Relaxed structures: Al0.125Ga0.875As/In0.375Al0.625P0.75Sb0.25 on GaAs(001)

Each layer is strained to the substrate's lattice, and an alloy is one quasirandom cell.

Bulk In0.375Al0.625P0.75Sb0.25, strained in its (001) plane (10 Al, 6 In, 12 P and 4 Sb atoms), relaxed in r2SCAN+rVV10:
32
Lattice="7.9917 0 0 0 7.9917 0 0 0 11.8156" pbc="T T T"
In 4.035 0.01 0.527
Al 4.009 3.956 0.708
In 7.863 0.055 0.83
Al 0.013 3.941 0.991
P 5.942 3.982 2.122
P 2.062 3.875 2.23
P 5.868 7.984 2.29
Sb 2.053 0.097 2.403
In 5.958 2.047 3.749
In 5.965 5.928 3.742
Al 2.021 2.176 3.9
In 2.006 5.825 3.887
P 0.057 2.064 5.255
P 3.93 2.072 5.277
P 4.04 5.948 5.37
P 7.934 5.951 5.369
Al 4.077 0.036 6.521
Al 7.894 0.042 6.573
Al 0 3.973 6.703
Al 4 3.984 6.669
P 5.967 3.893 7.946
P 5.95 0.111 7.961
P 2.039 3.992 8.036
Sb 2.027 7.983 8.116
Al 5.856 2.041 9.381
In 5.925 5.963 9.401
Al 2.15 2.172 9.546
Al 2.163 5.804 9.551
P 4.053 2.143 10.938
Sb 7.944 2.146 10.934
P 3.975 5.827 11.038
Sb 0.088 5.863 11.085

A superlattice of the two layers (17 Al, 24 As, 20 Ga, 11 In, 19 P and 5 Sb atoms), relaxed in r2SCAN:
96
Lattice="7.9917 0 0 0 7.9917 0 0 0 34.6802" pbc="T T T"
Al 0.014 0.022 0.646
Ga 3.965 0.019 0.711
Ga 7.964 3.992 0.743
Ga 4.006 3.996 0.809
As 1.971 0.007 2.125
As 6.005 0.026 2.083
As 1.974 4.001 2.162
As 6.003 3.982 2.19
Ga 5.997 6.021 3.529
Ga 1.986 1.996 3.557
Al 5.996 1.976 3.564
Ga 1.986 6.006 3.55
As 3.996 6.003 4.946
As 3.991 1.993 4.959
As 7.987 1.991 4.975
As 7.983 6.005 4.964
Ga 3.995 4 6.365
Ga 7.988 4 6.375
Ga 0 7.991 6.384
Ga 3.991 7.99 6.37
As 1.999 3.998 7.787
As 5.988 3.996 7.79
As 2 7.988 7.782
As 5.988 7.991 7.782
Ga 1.998 1.988 9.195
Ga 5.991 1.991 9.199
Ga 1.998 6 9.195
Ga 5.991 5.998 9.198
As 0 1.972 10.611
As 3.993 1.977 10.615
As 0.002 6.01 10.607
As 3.992 6.008 10.61
Ga 0.006 3.994 11.979
Ga 3.986 3.996 11.987
Ga 4 7.983 12.064
Al 7.986 7.982 12.063
As 1.995 3.99 13.399
As 5.993 3.983 13.363
As 1.997 7.984 13.485
As 5.995 7.973 13.503
Al 5.991 2.047 14.835
Ga 2.002 2.025 14.859
Ga 5.994 5.908 14.855
Ga 2.001 5.951 14.861
As 7.978 2.122 16.238
As 4.011 2.125 16.252
As 3.996 5.847 16.275
As 0.003 5.857 16.268
In 7.885 0.003 17.708
In 4.085 7.987 17.712
Al 0.03 3.972 17.828
Al 3.971 3.972 17.853
P 6.008 3.993 19.097
P 1.988 3.904 19.244
P 5.992 7.984 19.332
Sb 1.984 0.082 19.419
In 6.013 2.07 20.748
In 6.016 5.914 20.755
Al 1.986 2.178 20.892
In 1.977 5.83 20.922
P 3.936 2.078 22.228
P 0.067 2.073 22.296
P 4.052 5.948 22.345
P 7.935 5.949 22.425
Al 4.08 0.043 23.494
Al 7.894 0.048 23.599
Al 4.002 3.981 23.646
Al 0.004 3.973 23.738
P 5.956 3.892 24.944
P 5.939 0.113 24.958
P 2.054 3.993 25.036
Sb 2.044 7.986 25.112
Al 5.849 2.041 26.375
In 5.917 5.964 26.397
Al 2.154 2.175 26.542
Al 2.167 5.805 26.548
P 4.055 2.147 27.929
Sb 7.941 2.15 27.921
P 3.974 5.827 28.035
Sb 0.087 5.866 28.078
In 4.028 0.016 29.323
Al 4.017 3.954 29.513
In 7.87 0.063 29.638
Al -0.001 3.94 29.799
P 2.066 3.86 31.008
P 5.933 3.982 30.951
P 5.86 7.989 31.076
Sb 2.062 0.111 31.209
In 5.942 5.956 32.549
In 5.936 2.025 32.563
In 2.023 5.809 32.641
Al 2.032 2.191 32.707
P 0.056 2.055 34.025
P 3.922 2.063 34.116
P 7.958 5.96 34.096
P 4.008 5.955 34.175
